Relaxed point defects in SbPIn2 (I-42d)

Each is one defect in a periodic cell, named by the atoms that it adds and removes. Nearby atoms may have rearranged, and its site needn't be the most stable one. Unless it was free, the lattice is the bulk crystal's, which may come from another functional.

One P vacancy (In24P11Sb12, charge -3), relaxed in r2SCAN+rVV10:
47
Lattice="3.1043 -9.313 -6.1616 3.1043 9.313 -6.1616 9.313 -3.1043 6.1616" pbc="T T T"
Sb 6.196 0.009 -12.273
Sb 6.327 -3.002 -9.162
Sb 6.124 2.973 -9.072
In 4.643 -4.733 -7.687
In 7.555 -0.72 -7.569
In 4.877 0.69 -7.494
Sb 9.18 -2.944 -6.345
P 6.198 -6.151 -6.179
Sb 3.261 2.929 -6.219
P 6.225 6.158 -6.152
Sb 9.225 3.029 -6.072
Sb 3.179 -3.024 -5.985
In 7.327 1.045 -4.856
In 5.048 -1.026 -4.802
In 7.539 -4.525 -4.676
In 11.045 -1.616 -4.675
In 4.862 -7.668 -4.592
In 13.757 -4.748 -4.599
In 4.847 4.598 -4.578
P 6.266 -9.27 -3.156
P 6.136 -2.991 -3.163
P 6.27 2.969 -3.171
Sb 9.277 -6.132 -3.104
P 12.401 -3.156 -3.135
Sb 9.357 -0.014 -3.107
Sb 3.032 -0.004 -3.039
P 12.424 3.072 -3.05
In 4.705 -4.469 -1.59
In 7.797 -1.806 -1.598
In 4.626 1.791 -1.574
In 7.686 4.419 -1.588
In 10.877 -10.649 -1.532
In 7.74 -7.908 -1.547
In 10.917 -4.488 -1.508
In 1.54 -1.776 -1.478
In 10.916 1.662 -1.508
Sb 6.22 -0.012 -0.059
P 9.31 -9.297 -0.009
P 9.334 -3.109 0.012
P 9.301 3.072 -0.032
In 7.974 -4.704 1.52
In 4.469 -1.558 1.505
In 7.911 1.572 1.535
In 10.704 -7.819 1.596
In 10.667 -1.494 1.557
Sb 6.222 -3.118 3.082
P 9.3 0.072 3.095

One P vacancy (In24P11Sb12, charge +1), relaxed in r2SCAN+rVV10:
47
Lattice="3.1043 -9.313 -6.1616 3.1043 9.313 -6.1616 9.313 -3.1043 6.1616" pbc="T T T"
Sb 6.184 -3.125 -9.278
Sb 6.228 3.073 -9.241
In 4.642 -4.852 -7.685
In 7.655 -1.279 -7.748
In 4.848 1.165 -7.657
P 6.22 -6.167 -6.153
Sb 9.269 -3.028 -6.175
Sb 3.171 3.001 -6.217
Sb 9.203 3.053 -6.165
Sb 3.189 -3.037 -6.099
In 13.752 -4.661 -4.659
In 5.006 -1.344 -4.664
In 4.866 4.631 -4.668
In 4.897 -7.743 -4.648
In 7.573 -4.624 -4.603
In 11.123 -1.549 -4.622
In 7.455 1.434 -4.592
P 6.193 -9.293 -3.08
Sb 9.312 -6.203 -3.061
P 12.456 -3.126 -3.059
P 6.218 -3.047 -3.108
Sb 9.311 -0.062 -3.066
Sb 3.111 0.031 -3.08
P 6.162 3.092 -3.088
P 12.4 3.093 -3.095
Sb 9.296 6.211 -3.084
In 10.871 -10.65 -1.557
In 4.644 -4.412 -1.589
In 1.541 -1.772 -1.563
In 10.87 1.741 -1.554
In 7.74 4.445 -1.567
In 7.743 -7.961 -1.522
In 10.886 -4.463 -1.522
In 7.755 -1.796 -1.492
In 4.639 1.778 -1.503
P 9.335 -9.294 -0.012
P 3.092 -3.102 -0.025
P 9.311 -3.145 0.018
Sb 0.013 0.012 -0.018
Sb 6.193 -0.004 0.014
P 9.293 3.088 -0.018
In 7.917 -4.689 1.533
In 4.414 -1.563 1.545
In 10.646 -1.547 1.538
In 7.957 1.555 1.548
In 10.668 -7.751 1.554
P 9.317 0.017 3.075

One P vacancy (In24P11Sb12, charge -1), relaxed in r2SCAN+rVV10:
47
Lattice="3.1043 -9.313 -6.1616 3.1043 9.313 -6.1616 9.313 -3.1043 6.1616" pbc="T T T"
Sb 6.22 -3.166 -9.366
In 7.358 -1.032 -7.867
In 5.028 0.954 -7.839
In 4.653 -4.766 -7.679
Sb 9.147 -2.865 -6.307
Sb 3.284 2.829 -6.28
P 6.198 6.171 -6.173
P 6.231 -6.112 -6.148
Sb 15.505 -3.084 -6.137
Sb 3.343 -2.865 -6.041
Sb 9.077 2.887 -6.049
In 4.899 -7.684 -4.653
In 13.708 -4.718 -4.667
In 11.086 -1.511 -4.71
In 4.871 4.538 -4.69
In 7.601 -4.529 -4.625
In 5.228 -1.122 -4.485
In 7.218 1.119 -4.488
P 12.404 -3.107 -3.166
P 6.176 -9.299 -3.129
Sb 3.1 -6.191 -3.111
Sb 9.304 -6.155 -3.056
P 6.199 3.069 -3.063
P 12.414 3.072 -3.062
Sb 9.293 6.215 -3.079
P 6.223 -3.081 -3.02
Sb 9.36 -0.067 -3.029
Sb 3.076 0.014 -3.003
In 10.889 -10.639 -1.567
In 7.688 -7.933 -1.549
In 4.678 -4.493 -1.526
In 10.933 -4.436 -1.512
In 1.522 -1.763 -1.506
In 7.825 -1.833 -1.47
In 10.936 1.65 -1.511
In 4.621 1.807 -1.499
In 7.688 4.493 -1.538
P 9.36 -9.224 -0.054
P 9.277 3.057 -0.058
Sb 6.203 -0.015 -0.013
P 9.307 -3.205 0.088
In 10.753 -7.658 1.499
In 4.418 -1.563 1.524
In 7.855 -4.783 1.556
In 10.681 -1.558 1.555
In 7.925 1.559 1.553
P 9.34 0.049 3.078

One P vacancy (In24P11Sb12, charge -2, atomic moments summing to 0.5 μB), relaxed in r2SCAN+rVV10:
47
Lattice="3.1043 -9.313 -6.1616 3.1043 9.313 -6.1616 9.313 -3.1043 6.1616" pbc="T T T"
Sb 6.194 0.015 -12.288
Sb 6.264 -3.111 -9.284
Sb 6.162 3.061 -9.183
In 7.434 -0.939 -7.758
In 4.638 -4.752 -7.681
In 4.999 0.844 -7.68
Sb 9.164 -2.902 -6.307
P 6.209 -6.128 -6.162
Sb 3.285 2.864 -6.247
P 6.215 6.162 -6.164
Sb 9.156 2.953 -6.054
Sb 3.257 -2.937 -6.017
In 11.072 -1.554 -4.678
In 5.158 -1.084 -4.656
In 7.25 1.107 -4.669
In 4.875 -7.675 -4.623
In 13.731 -4.728 -4.635
In 7.562 -4.527 -4.641
In 4.874 4.56 -4.64
P 6.212 -9.287 -3.14
Sb 9.288 -6.142 -3.076
P 12.414 -3.128 -3.139
P 6.172 -3.034 -3.087
Sb 9.348 -0.033 -3.068
P 6.236 3.027 -3.097
P 12.419 3.075 -3.053
Sb 9.31 6.205 -3.078
Sb 3.065 0 -3.025
In 10.885 -10.644 -1.552
In 4.699 -4.486 -1.551
In 7.694 4.463 -1.555
In 7.71 -7.925 -1.547
In 10.92 -4.452 -1.509
In 1.536 -1.767 -1.493
In 7.804 -1.811 -1.533
In 10.932 1.647 -1.513
In 4.615 1.803 -1.532
P 9.333 -9.265 -0.033
P 9.316 -3.147 0.049
Sb 6.205 -0.008 -0.031
P 9.292 3.062 -0.042
In 10.721 -7.726 1.534
In 7.913 -4.742 1.535
In 4.442 -1.563 1.517
In 7.916 1.568 1.546
In 10.679 -1.533 1.56
P 9.32 0.058 3.083

One P vacancy (In24P11Sb12, charge -4, atomic moments summing to 0.5 μB), relaxed in r2SCAN+rVV10:
47
Lattice="3.1043 -9.313 -6.1616 3.1043 9.313 -6.1616 9.313 -3.1043 6.1616" pbc="T T T"
Sb 6.216 -0.008 -12.285
Sb 6.296 -2.999 -9.131
Sb 6.123 3.002 -9.087
In 4.621 -4.752 -7.676
In 7.485 -0.786 -7.451
In 4.895 0.813 -7.408
Sb 9.194 -2.995 -6.324
P 6.177 -6.181 -6.168
P 12.4 -0.018 -6.166
Sb 3.215 3.03 -6.233
P 6.242 6.166 -6.153
Sb 3.149 -3.03 -6.001
Sb 9.264 3.004 -6.03
In 5.208 -1.162 -4.915
In 7.178 1.148 -4.93
In 7.549 -4.573 -4.662
In 11.006 -1.62 -4.65
In 4.857 -7.701 -4.558
In 13.756 -4.714 -4.571
In 4.829 4.646 -4.567
Sb 9.281 0.052 -3.177
P 6.225 -9.323 -3.107
Sb 9.293 -6.167 -3.088
P 6.151 -3.061 -3.127
P 12.429 -3.093 -3.109
Sb 3.125 -0.056 -3.138
P 6.245 3.023 -3.14
P 12.427 3.089 -3.055
In 7.812 -1.792 -1.632
In 4.604 1.785 -1.596
In 7.691 4.432 -1.556
In 10.872 -10.672 -1.532
In 7.727 -7.942 -1.542
In 4.735 -4.516 -1.543
In 10.934 -4.465 -1.535
In 1.588 -1.759 -1.521
In 10.863 1.692 -1.541
Sb 6.226 -0.008 -0.079
P 9.361 -3.073 -0.013
P 9.304 3.095 -0.009
In 8.014 -4.686 1.485
In 4.473 -1.536 1.513
In 7.925 1.557 1.529
In 10.685 -7.814 1.573
In 10.714 -1.493 1.553
Sb 6.229 -3.133 3.063
P 9.304 0.04 3.092

One Sb vacancy (In24P12Sb11, charge +3), relaxed in r2SCAN+rVV10:
47
Lattice="3.1043 -9.313 -6.1616 3.1043 9.313 -6.1616 9.313 -3.1043 6.1616" pbc="T T T"
Sb 6.286 -3.091 -9.257
P 9.341 -0.037 -9.239
Sb 6.148 3.077 -9.239
In 4.645 -4.808 -7.69
In 7.741 -1.292 -7.668
In 4.651 1.293 -7.659
P 6.235 -6.169 -6.209
Sb 3.106 -3.063 -6.165
Sb 9.296 -3.086 -6.188
P 6.199 0.002 -6.124
P 12.396 -0.005 -6.137
Sb 9.315 3.091 -6.124
P 6.244 6.157 -6.116
In 7.563 -4.609 -4.62
In 11.031 -1.572 -4.631
In 4.854 -1.544 -4.591
In 7.557 1.536 -4.592
In 4.865 4.583 -4.635
In 5.146 -7.483 -4.372
In 13.498 -4.947 -4.376
Sb 9.31 -6.203 -3.103
P 6.189 -3.106 -3.081
P 12.411 -3.086 -3.096
Sb 9.321 -0.012 -3.082
Sb 3.079 0.071 -3.063
P 6.214 3.09 -3.078
P 12.415 3.078 -3.088
Sb 9.337 6.127 -3.082
In 10.595 -10.393 -1.815
In 1.846 -2.034 -1.781
In 10.847 -4.445 -1.551
In 7.762 -1.776 -1.57
In 7.756 -7.934 -1.528
In 4.697 -4.493 -1.546
In 10.893 1.708 -1.544
In 4.701 1.762 -1.515
In 7.707 4.448 -1.522
P 9.309 3.077 -0.068
P 9.31 -3.102 -0.033
Sb 6.226 -0.021 -0.025
Sb 12.413 -0.032 0.001
In 10.678 -7.745 1.486
In 8.026 -4.659 1.502
In 4.502 -1.553 1.526
In 10.612 -1.559 1.506
In 7.946 1.549 1.51
P 9.343 0.027 3.069

One Sb vacancy (In24P12Sb11, charge -3), relaxed in r2SCAN+rVV10:
47
Lattice="3.1043 -9.313 -6.1616 3.1043 9.313 -6.1616 9.313 -3.1043 6.1616" pbc="T T T"
Sb 6.106 -2.948 -9.462
In 4.691 -4.796 -7.835
In 7.733 -1.352 -7.796
In 4.645 1.337 -7.8
P 6.207 -6.158 -6.255
Sb 9.324 -3.098 -6.228
P 6.161 -0.031 -6.18
Sb 3.109 3.068 -6.166
P 6.244 6.186 -6.101
In 4.556 -8.033 -5.311
In 14.065 -4.326 -5.341
In 7.552 -4.66 -4.669
In 7.55 1.525 -4.673
In 4.787 -1.536 -4.568
In 11.095 -1.545 -4.63
In 4.852 4.667 -4.589
P 12.546 -3.177 -3.277
P 6.075 -9.243 -3.231
Sb 3.189 -6.327 -3.229
Sb 9.32 -6.213 -3.098
P 6.203 -3.118 -3.084
Sb 9.288 -0.036 -3.082
P 6.215 3.067 -3.103
Sb 2.974 -0.106 -2.9
In 7.699 -8.006 -1.598
In 4.602 -4.498 -1.572
In 10.948 -4.418 -1.625
In 4.638 1.741 -1.573
In 10.868 1.757 -1.573
In 7.808 4.408 -1.583
In 7.734 -1.779 -1.487
In 11.191 -10.881 -0.853
In 1.248 -1.484 -0.837
P 9.303 -9.246 0.034
Sb 6.243 -6.18 0.029
Sb 12.413 -6.222 -0.018
P 9.354 -3.13 -0.006
P 9.321 3.058 -0.001
Sb 6.177 -0.016 0.057
In 8.018 -4.647 1.643
In 10.675 -1.578 1.615
In 8.022 1.481 1.601
In 10.63 -7.717 1.652
In 4.473 -1.622 1.689
P 9.271 -0.129 3.22
P 9.419 -6.082 3.272
Sb 6.387 -3.019 3.29

One Sb vacancy (In24P12Sb11, charge +1), loosely relaxed in r2SCAN+rVV10:
47
Lattice="3.1043 -9.313 -6.1616 3.1043 9.313 -6.1616 9.313 -3.1043 6.1616" pbc="T T T"
Sb 6.22 -3.045 -9.315
P 9.263 -0.036 -9.289
Sb 6.143 3.076 -9.262
In 4.632 -4.825 -7.77
In 7.743 -1.354 -7.68
In 4.629 1.309 -7.685
P 6.175 -6.215 -6.238
Sb 9.298 -3.132 -6.166
P 12.434 -0.018 -6.153
P 6.179 -0.017 -6.137
P 6.186 6.229 -6.127
In 13.914 -4.545 -4.822
In 4.815 -7.753 -4.689
In 7.518 -4.691 -4.627
In 4.838 -1.575 -4.587
In 11.052 -1.548 -4.623
In 7.557 1.541 -4.629
In 4.872 4.639 -4.609
P 12.492 -3.103 -3.187
Sb 9.321 -6.213 -3.102
P 6.206 -3.119 -3.078
Sb 9.305 -0.012 -3.079
P 6.217 3.089 -3.087
Sb 3.055 -0.005 -3.027
Sb 9.366 6.19 -3.035
In 7.76 -7.989 -1.6
In 4.634 -4.454 -1.571
In 10.919 -4.443 -1.61
In 4.672 1.748 -1.56
In 10.865 1.756 -1.561
In 7.769 -1.782 -1.531
In 7.762 4.426 -1.544
In 10.962 -10.815 -1.359
In 1.455 -1.63 -1.362
Sb 6.215 -6.215 -0.011
Sb 12.416 -6.199 -0.014
P 9.36 -3.12 -0.038
Sb 6.237 0.008 -0.001
Sb 12.417 -0.001 -0.005
P 9.353 3.112 -0.007
In 10.637 -7.713 1.547
In 8.002 -4.656 1.526
In 10.662 -1.557 1.539
In 4.497 -1.553 1.554
In 8.006 1.532 1.582
P 9.332 -6.141 3.156
P 9.303 -0.095 3.152

One Sb vacancy (In24P12Sb11, charge -1), relaxed in r2SCAN+rVV10:
47
Lattice="3.1043 -9.313 -6.1616 3.1043 9.313 -6.1616 9.313 -3.1043 6.1616" pbc="T T T"
Sb 6.08 -2.882 -9.5
In 4.645 -4.792 -7.853
In 7.727 -1.376 -7.773
In 4.644 1.343 -7.758
P 6.169 -6.184 -6.274
Sb 9.3 -3.112 -6.193
P 6.196 -0.012 -6.188
P 12.424 0.044 -6.039
In 4.833 -8.222 -5.184
In 13.805 -4.161 -5.139
In 7.542 -4.714 -4.667
In 4.875 -1.591 -4.645
In 10.992 -1.502 -4.563
In 7.538 1.549 -4.648
In 4.817 4.716 -4.612
Sb 3.207 -6.439 -3.297
P 6.18 -9.326 -3.142
Sb 9.316 -6.234 -3.08
P 6.223 -3.14 -3.101
P 12.409 -3.101 -3.148
Sb 3.142 0.007 -3.097
P 6.2 3.134 -3.126
Sb 9.267 0.053 -3.013
Sb 9.369 6.16 -3.009
In 7.764 -8.024 -1.556
In 4.645 -4.573 -1.649
In 10.878 -4.436 -1.567
In 4.671 1.806 -1.588
In 7.719 -1.768 -1.5
In 10.898 1.832 -1.513
In 7.764 4.376 -1.525
In 10.843 -11.028 -1.062
In 1.646 -1.334 -1.11
Sb 6.258 -6.216 0.028
Sb 12.402 -6.219 -0.017
P 3.145 -3.143 -0.01
P 9.318 -3.11 0.002
Sb 6.178 0.014 0.031
Sb 12.416 -0.007 -0.001
P 9.323 3.093 0.067
In 8.056 -4.683 1.617
In 4.485 -1.623 1.604
In 10.636 -1.55 1.583
In 10.702 -7.704 1.704
In 8.003 1.451 1.651
P 9.468 -6.014 3.334
P 9.233 -0.212 3.294

One Sb vacancy (In24P12Sb11, charge -2, atomic moments summing to 0.5 μB), relaxed in r2SCAN+rVV10:
47
Lattice="3.1043 -9.313 -6.1616 3.1043 9.313 -6.1616 9.313 -3.1043 6.1616" pbc="T T T"
Sb 6.107 -2.92 -9.477
In 4.671 -4.791 -7.845
In 7.735 -1.347 -7.788
In 4.638 1.336 -7.779
P 6.2 -6.155 -6.27
Sb 9.316 -3.098 -6.222
P 6.173 -0.019 -6.182
Sb 3.106 3.081 -6.166
P 12.424 0.049 -6.086
P 6.248 6.183 -6.125
In 4.652 -8.087 -5.262
In 13.946 -4.273 -5.237
In 7.552 -4.674 -4.676
In 7.547 1.538 -4.666
In 4.824 -1.557 -4.599
In 11.05 -1.529 -4.6
In 4.84 4.684 -4.604
Sb 3.189 -6.372 -3.251
P 6.114 -9.263 -3.204
P 12.484 -3.151 -3.221
Sb 9.323 -6.219 -3.096
P 6.215 -3.125 -3.093
Sb 9.278 0.001 -3.055
P 6.211 3.095 -3.114
Sb 3.043 -0.066 -2.972
In 7.736 -8.015 -1.594
In 4.623 -4.523 -1.612
In 10.918 -4.429 -1.593
In 4.653 1.77 -1.582
In 7.793 4.397 -1.561
In 7.734 -1.777 -1.493
In 10.873 1.786 -1.545
In 1.394 -1.415 -0.957
In 11.069 -10.979 -0.923
Sb 6.253 -6.197 0.022
Sb 12.411 -6.222 -0.015
P 9.342 -3.122 0
Sb 6.176 -0.008 0.041
P 9.311 3.062 0.032
In 8.028 -4.661 1.629
In 10.666 -1.568 1.606
In 8.007 1.455 1.624
In 10.66 -7.711 1.673
In 4.478 -1.613 1.654
Sb 6.34 -3.067 3.237
P 9.427 -6.061 3.297
P 9.26 -0.17 3.257

One Sb vacancy (In24P12Sb11, charge -4, atomic moments summing to 0.5 μB), relaxed in r2SCAN+rVV10:
47
Lattice="3.1043 -9.313 -6.1616 3.1043 9.313 -6.1616 9.313 -3.1043 6.1616" pbc="T T T"
Sb 6.11 -2.961 -9.453
In 4.701 -4.807 -7.831
In 7.746 -1.367 -7.794
In 4.654 1.352 -7.81
P 6.175 -6.2 -6.234
Sb 9.311 -3.116 -6.202
P 6.171 -0.027 -6.191
Sb 3.115 3.075 -6.176
P 6.241 6.208 -6.12
In 4.522 -8.132 -5.278
In 14.1 -4.235 -5.279
In 7.531 -4.695 -4.658
In 7.553 1.53 -4.676
In 11.098 -1.558 -4.62
In 4.787 -1.528 -4.578
In 4.859 4.682 -4.605
P 6.101 -9.245 -3.191
Sb 3.21 -6.334 -3.25
P 12.504 -3.181 -3.216
Sb 9.32 -6.222 -3.083
P 6.194 -3.121 -3.084
Sb 9.287 -0.03 -3.077
P 6.219 3.08 -3.108
Sb 2.975 -0.104 -2.914
In 7.74 -8.058 -1.574
In 4.59 -4.505 -1.567
In 10.914 -4.406 -1.581
In 4.629 1.749 -1.578
In 10.869 1.777 -1.573
In 7.816 4.431 -1.587
In 7.718 -1.771 -1.484
In 11.285 -10.899 -0.903
In 1.196 -1.473 -0.875
P 9.338 -9.305 0.028
Sb 6.252 -6.202 0.003
Sb 12.406 -6.233 -0.011
P 9.313 -3.123 0.022
P 9.352 3.12 -0.007
Sb 6.173 0.006 0.059
In 10.621 -7.748 1.644
In 7.976 -4.663 1.647
In 10.673 -1.562 1.61
In 8.047 1.536 1.555
In 4.471 -1.62 1.69
P 9.41 -6.105 3.227
P 9.268 -0.074 3.162
Sb 6.391 -2.998 3.288

One In vacancy (In23P12Sb12, charge -3), loosely relaxed in r2SCAN+rVV10:
47
Lattice="3.1043 -9.313 -6.1616 3.1043 9.313 -6.1616 9.313 -3.1043 6.1616" pbc="T T T"
Sb 6.177 -3.083 -9.241
In 7.839 -1.316 -7.761
In 4.76 1.436 -7.842
In 4.714 -4.903 -7.671
P 6.214 0.006 -6.21
Sb 3.138 3.085 -6.194
P 6.046 -6.363 -6.083
Sb 9.274 -3.137 -6.147
Sb 3.385 -9.038 -5.783
In 7.442 -4.752 -4.694
In 13.845 -4.563 -4.731
In 4.852 -1.536 -4.661
In 7.553 1.566 -4.661
In 11.079 -1.567 -4.644
In 4.853 4.693 -4.618
Sb 3.334 -6.433 -3.425
P 6.052 -9.191 -3.217
Sb 9.27 -6.218 -3.081
P 6.177 -3.123 -3.111
P 12.433 -3.109 -3.099
Sb 3.101 -0.024 -3.054
Sb 9.297 -0.009 -3.091
P 6.205 3.106 -3.093
In 4.515 -4.531 -1.671
In 7.7 -8.097 -1.603
In 10.868 -4.455 -1.566
In 7.764 4.464 -1.551
In 7.71 -1.773 -1.545
In 4.587 1.841 -1.508
In 10.865 1.759 -1.542
In 10.99 -10.743 -1.394
In 1.442 -1.649 -1.367
Sb 6.206 -6.203 -0.074
P 9.331 -9.305 0.005
Sb 12.389 -6.228 -0.008
P 3.12 -3.106 -0.011
P 9.304 -3.107 -0.014
Sb 6.18 0.012 -0.005
P 9.321 3.113 0.001
In 7.939 -4.674 1.53
In 10.674 -1.562 1.546
In 4.388 -1.503 1.618
In 7.962 1.552 1.556
In 10.704 -7.815 1.664
P 9.317 -6.164 3.121
Sb 6.247 -3.067 3.113
P 9.316 -0.011 3.088

One In vacancy (In23P12Sb12, charge -2, atomic moments summing to 0.5 μB), loosely relaxed in r2SCAN+rVV10:
47
Lattice="3.1043 -9.313 -6.1616 3.1043 9.313 -6.1616 9.313 -3.1043 6.1616" pbc="T T T"
Sb 6.179 -3.081 -9.243
In 7.839 -1.322 -7.76
In 4.738 1.378 -7.821
In 4.725 -4.909 -7.676
P 6.209 -0.014 -6.193
Sb 3.153 3.098 -6.209
Sb 9.272 -3.139 -6.149
P 5.999 -6.384 -6.047
Sb 3.4 -8.973 -5.76
In 7.441 -4.762 -4.711
In 13.858 -4.552 -4.739
In 4.843 -1.549 -4.651
In 11.071 -1.573 -4.644
In 7.535 1.556 -4.646
In 4.856 4.687 -4.61
Sb 3.278 -6.459 -3.404
P 6.055 -9.183 -3.197
Sb 9.268 -6.215 -3.087
P 6.192 -3.123 -3.118
P 12.422 -3.124 -3.105
Sb 9.294 -0.011 -3.091
P 6.193 3.104 -3.077
Sb 3.097 -0.004 -3.05
In 4.578 -4.541 -1.67
In 7.707 -8.078 -1.605
In 10.85 -4.452 -1.574
In 7.764 4.461 -1.552
In 7.711 -1.767 -1.544
In 4.571 1.85 -1.489
In 10.86 1.755 -1.548
In 10.991 -10.732 -1.412
In 1.473 -1.636 -1.377
P 9.318 -9.316 -0.002
Sb 6.206 -6.22 -0.043
Sb 12.397 -6.215 -0.03
P 3.12 -3.121 -0.016
P 9.301 -3.103 -0.012
Sb 6.181 0.028 -0.002
P 9.33 3.121 0.002
In 7.951 -4.672 1.531
In 10.682 -1.556 1.53
In 10.696 -7.796 1.592
In 4.392 -1.494 1.599
In 7.97 1.559 1.556
P 9.338 -6.172 3.132
Sb 6.246 -3.072 3.113
P 9.327 -0.006 3.081

One interstitial P atom (In24P13Sb12, charge +1), loosely relaxed in r2SCAN+rVV10:
49
Lattice="3.1043 -9.313 -6.1616 3.1043 9.313 -6.1616 9.313 -3.1043 6.1616" pbc="T T T"
P 9.286 -0.057 -9.202
Sb 6.258 -3.137 -9.149
In 4.731 -4.941 -7.68
In 4.573 1.531 -7.658
In 7.742 -1.339 -7.616
Sb 3.235 -3.054 -6.287
Sb 9.347 -3.209 -6.212
P 12.384 -0.028 -6.175
P 6.109 0.055 -6.185
Sb 9.246 3.095 -6.184
P 6.202 -6.251 -6.063
Sb 15.45 -3.195 -6.062
P 6.195 6.131 -6.142
Sb 2.994 3.135 -5.828
In 11.044 -1.602 -4.683
In 7.452 1.585 -4.658
In 4.83 -7.835 -4.579
In 7.555 -4.643 -4.587
In 4.844 -1.517 -4.589
In 4.972 4.632 -4.458
In 13.728 -4.57 -4.297
Sb 9.19 -0.082 -3.233
Sb 3.103 -6.178 -3.105
P 6.236 -3.043 -3.074
Sb 9.253 -6.184 -2.977
P 12.32 -2.951 -2.952
Sb 3.096 -0.057 -2.951
Sb 9.315 6.088 -3.042
P 6.257 3.025 -2.94
In 10.983 1.795 -2.414
In 4.663 -4.416 -1.577
In 10.81 -10.771 -1.458
In 7.703 -7.999 -1.514
In 10.844 -4.422 -1.495
In 1.477 -1.843 -1.455
In 7.713 -1.692 -1.46
In 4.644 1.729 -1.433
In 7.911 4.261 -1.43
P 11.417 2.413 -0.058
P 9.308 -3.036 -0.012
Sb 6.165 -0.024 0.142
P 9.345 3.029 0.411
In 10.829 -7.797 1.297
In 7.931 -4.613 1.4
In 4.401 -1.657 1.616
In 10.553 -1.674 1.739
In 7.883 1.454 1.796
P 9.584 -6.072 2.692
P 9.276 -0.087 3.249

One interstitial P atom (In24P13Sb12, charge +3), relaxed in r2SCAN+rVV10:
49
Lattice="3.1043 -9.313 -6.1616 3.1043 9.313 -6.1616 9.313 -3.1043 6.1616" pbc="T T T"
Sb 6.203 -3.124 -9.223
P 9.301 -0.018 -9.24
In 4.775 1.267 -7.777
In 7.848 -1.313 -7.618
In 4.652 -4.857 -7.527
Sb 3.131 3.134 -6.155
Sb 9.284 3.095 -6.152
P 6.225 -6.24 -6.113
Sb 9.332 -3.166 -6.112
P 6.204 -0.032 -6.137
In 4.857 -7.754 -4.573
In 7.495 -4.648 -4.584
In 13.812 -4.479 -4.615
In 4.847 -1.553 -4.591
In 11.079 -1.516 -4.647
In 7.535 1.558 -4.616
In 4.958 4.669 -4.588
Sb 3.102 -6.167 -3.075
P 6.19 -3.087 -3.076
P 12.398 -3.051 -3.07
Sb 3.122 0.007 -3.05
Sb 9.285 -0.023 -3.116
Sb 9.217 -6.162 -2.995
P 6.241 3.099 -3.047
In 10.907 1.738 -1.716
In 10.899 -4.459 -1.562
In 7.775 -1.785 -1.561
In 7.802 4.496 -1.571
In 10.853 -10.639 -1.541
In 7.702 -7.992 -1.504
In 4.679 -4.438 -1.528
In 1.582 -1.79 -1.54
In 4.647 1.799 -1.54
P 9.305 -3.15 -0.064
Sb 6.132 -0.077 -0.084
Sb 0.074 0.048 -0.066
P 9.317 -9.292 -0.023
Sb 12.384 -6.182 0.045
P 3.115 -3.115 -0.002
P 9.462 2.954 0.177
In 10.636 -7.771 1.539
In 7.983 -4.683 1.483
In 10.673 -1.71 1.489
P 10.731 1.55 1.518
In 7.633 1.567 1.524
In 4.412 -1.567 1.551
P 9.446 0.154 2.885
P 9.348 -6.168 3.041
Sb 6.277 -3.087 3.022

One interstitial P atom (In24P13Sb12, charge -1), loosely relaxed in r2SCAN+rVV10:
49
Lattice="3.1043 -9.313 -6.1616 3.1043 9.313 -6.1616 9.313 -3.1043 6.1616" pbc="T T T"
Sb 6.169 -3.227 -9.439
In 7.694 -1.27 -8.214
In 4.446 1.288 -7.987
In 4.627 -4.796 -7.709
P 6.642 0.651 -7.006
Sb 9.086 -2.87 -6.253
P 6.168 -6.129 -6.172
P 6.234 6.16 -6.173
Sb 15.481 -3.098 -6.129
Sb 3.201 2.979 -6.117
Sb 9.185 2.864 -5.991
P 6.82 -0.593 -5.232
In 10.98 -1.449 -4.771
In 4.869 -7.717 -4.658
In 4.977 4.541 -4.657
In 13.689 -4.679 -4.648
In 7.491 -4.541 -4.634
In 4.729 -1.571 -4.346
In 7.66 1.425 -4.012
P 6.369 -9.302 -3.332
P 12.197 -3.147 -3.285
Sb 3.025 -6.183 -3.2
Sb 9.219 -6.175 -3.118
P 12.444 3.085 -3.063
Sb 9.322 6.175 -3.075
Sb 2.968 0.071 -2.964
P 6.11 -3.238 -2.921
P 6.23 3.188 -2.919
Sb 9.602 -0.096 -2.77
In 10.864 -10.658 -1.577
In 7.681 -7.973 -1.571
In 10.765 -4.411 -1.582
In 7.767 -1.85 -1.556
In 1.513 -1.786 -1.464
In 4.605 1.827 -1.511
In 4.613 -4.677 -1.441
In 11.044 1.79 -1.353
In 7.689 4.615 -1.369
P 9.327 -9.258 -0.082
Sb 6.264 0.029 -0.121
Sb 12.433 -6.06 -0.05
P 9.283 3.101 -0.039
P 9.251 -3.167 0.065
In 10.682 -7.669 1.439
In 4.6 -1.597 1.404
In 7.893 -4.782 1.543
In 10.581 -1.542 1.542
In 7.921 1.589 1.531
P 9.283 0.052 3.07

One interstitial P atom (In24P13Sb12, charge -3), loosely relaxed in r2SCAN+rVV10:
49
Lattice="3.1043 -9.313 -6.1616 3.1043 9.313 -6.1616 9.313 -3.1043 6.1616" pbc="T T T"
Sb 6.193 -0.204 -12.113
Sb 6.24 3.001 -9.171
Sb 6.416 -2.954 -9.118
In 4.747 -4.845 -7.835
In 7.961 -1.298 -7.561
In 4.853 1.042 -7.597
P 6.229 -6.237 -6.18
P 6.207 6.185 -6.174
Sb 3.138 -3.178 -6.125
P 12.483 -0.06 -6.055
Sb 9.368 3.045 -6.114
Sb 9.368 -2.993 -5.971
P 6.39 -0.108 -5.998
In 4.522 4.613 -4.87
In 13.431 -4.935 -4.785
In 4.906 -7.788 -4.608
In 7.608 -4.731 -4.607
In 4.889 -1.618 -4.564
In 7.607 1.543 -4.481
In 11.203 -1.559 -4.398
P 5.987 3.145 -3.328
Sb 9.439 -6.268 -3.097
Sb 3.104 0.018 -3.122
P 6.313 -9.278 -3.044
P 12.53 -3.265 -3.038
P 6.24 -3.192 -3.039
P 12.372 3.089 -2.985
Sb 9.381 0.036 -2.92
In 7.26 4.843 -1.966
In 4.691 1.786 -1.596
In 7.905 -7.991 -1.495
In 4.674 -4.511 -1.488
In 10.881 -4.47 -1.471
In 7.757 -1.79 -1.506
In 1.575 -1.727 -1.535
In 10.988 -10.786 -1.35
In 10.561 2.108 -1.35
Sb 12.418 -0.216 -0.46
P 8.635 3.527 -0.431
P 9.313 -3.12 0.046
Sb 6.263 0.079 -0.033
P 10.811 1.839 1.197
In 8.211 1.629 1.392
In 4.47 -1.481 1.453
In 10.72 -1.418 1.46
In 7.967 -4.655 1.603
In 10.671 -7.787 1.67
Sb 6.219 -2.972 3.041
P 9.274 -0.114 3.189
